Relaxed crystal structures

BaZr4Si2 (P4/mmm), relaxed in r2SCAN:
{"group": "P4/mmm", "cell": {"a": 3.936, "c": 11.169}, "sites": [["Ba", "1a", 0, 0, 0], ["Zr", "2e", 0, 0.5, 0.5], ["Zr", "2h", 0.5, 0.5, 0.2614], ["Si", "2g", 0, 0, 0.3099]]}

BaZr4Si2 (P42/mnm), relaxed in r2SCAN:
{"group": "P4_2/mnm", "cell": {"a": 9.312, "c": 3.911}, "sites": [["Ba", "2b", 0, 0, 0.5], ["Zr", "8i", 0.078, 0.335, 0], ["Si", "4g", 0.2138, 0.7862, 0]]}

BaZr4Si2 (Cmcm), relaxed in r2SCAN:
{"group": "Cmcm", "cell": {"a": 100.676, "b": 6.648, "c": 5.319}, "sites": [["Zr", "8g", 0.2561, 0.1581, 0.25], ["Zr", "8g", 0.2768, 0.8419, 0.25], ["Zr", "8g", 0.2889, 0.3419, 0.25], ["Zr", "8g", 0.3096, 0.6582, 0.25], ["Zr", "8g", 0.3217, 0.1581, 0.25], ["Zr", "8g", 0.3424, 0.8416, 0.25], ["Zr", "8g", 0.3546, 0.3423, 0.25], ["Zr", "8g", 0.3754, 0.6582, 0.25], ["Zr", "8g", 0.3872, 0.1579, 0.25], ["Zr", "8g", 0.4066, 0.8445, 0.25], ["Si", "8e", 0.7664, 0, 0], ["Si", "8e", 0.2992, 0, 0], ["Si", "8e", 0.8321, 0, 0], ["Si", "8e", 0.3648, 0, 0], ["Si", "8e", 0.8981, 0, 0], ["Ba", "8g", 0.4272, 0.293, 0.25], ["Ba", "8g", 0.4639, 0.7505, 0.25], ["Ba", "4c", 0, 0.7508, 0.25]]}

BaZr4Si2 (P-1), relaxed in r2SCAN:
{"group": "P-1", "cell": {"a": 5.371, "b": 5.385, "c": 71.458, "alpha": 90.88, "beta": 92.02, "gamma": 76.73}, "sites": [["Zr", "2i", 0.4418, 0.7547, 0.0091], ["Zr", "2i", 0.06, 0.3695, 0.0198], ["Zr", "2i", 0.5758, 0.2467, 0.0381], ["Zr", "2i", 0.1939, 0.8616, 0.0488], ["Zr", "2i", 0.0774, 0.3709, 0.067], ["Zr", "2i", 0.6956, 0.9858, 0.0777], ["Zr", "2i", 0.2115, 0.863, 0.096], ["Zr", "2i", 0.8296, 0.4779, 0.1067], ["Zr", "2i", 0.713, 0.9871, 0.1249], ["Zr", "2i", 0.3313, 0.6021, 0.1356], ["Zr", "2i", 0.847, 0.4794, 0.1539], ["Zr", "2i", 0.4653, 0.0939, 0.1646], ["Zr", "2i", 0.3487, 0.6033, 0.1828], ["Zr", "2i", 0.9671, 0.2183, 0.1935], ["Zr", "2i", 0.4829, 0.0954, 0.2118], ["Zr", "2i", 1.1003, 0.7101, 0.2225], ["Zr", "2i", 0.9845, 0.2196, 0.2406], ["Zr", "2i", 0.6008, 0.835, 0.2514], ["Zr", "2i", 1.1179, 0.7064, 0.2698], ["Zr", "2i", 0.7309, 0.3272, 0.2807], ["Zr", "2i", 0.6217, 0.8384, 0.2982], ["Zr", "2i", 0.2256, 0.4622, 0.3076], ["Si", "2i", 0.9089, 0.9041, 0.0145], ["Si", "2i", 0.7268, 0.7121, 0.0434], ["Si", "2i", 0.5446, 0.5204, 0.0724], ["Si", "2i", 0.3624, 0.3284, 0.1013], ["Si", "2i", 0.1802, 0.1368, 0.1303], ["Si", "2i", 0.998, 0.9446, 0.1592], ["Si", "2i", 0.8159, 0.7529, 0.1882], ["Si", "2i", 0.6335, 0.5609, 0.2171], ["Si", "2i", 0.4519, 0.3678, 0.246], ["Si", "2i", 0.2668, 0.171, 0.2751], ["Si", "2i", 1.0916, 0.9857, 0.3038], ["Ba", "2i", 0.7485, 0.3122, 0.3353], ["Ba", "2i", 0.3032, 0.8793, 0.3512], ["Ba", "2i", 0.9456, 0.4844, 0.392], ["Ba", "2i", 0.4671, 0.9926, 0.4278], ["Ba", "2i", 0.9825, 0.4953, 0.4638], ["Ba", "1f", 0.5, 0, 0.5]]}

BaZr4Si2 (Pbcm), relaxed in r2SCAN:
{"group": "Pbcm", "cell": {"a": 40.064, "b": 6.656, "c": 5.315}, "sites": [["Ba", "4d", 0.0448, 0.001, 0.25], ["Ba", "4d", 0.1371, 0.5432, 0.25], ["Zr", "4d", 0.1889, 0.0944, 0.25], ["Zr", "4d", 0.2375, 0.4081, 0.25], ["Zr", "4d", 0.2672, 0.9076, 0.25], ["Zr", "4d", 0.3195, 0.5925, 0.25], ["Zr", "4d", 0.3502, 0.0917, 0.25], ["Zr", "4d", 0.4022, 0.4078, 0.25], ["Zr", "4d", 0.4327, 0.9081, 0.25], ["Zr", "4d", 0.4847, 0.5921, 0.25], ["Si", "4c", 0.2939, 0.25, 0], ["Si", "4c", 0.4587, 0.25, 0], ["Si", "4c", 0.6238, 0.25, 0], ["Si", "4c", 0.7897, 0.25, 0]]}
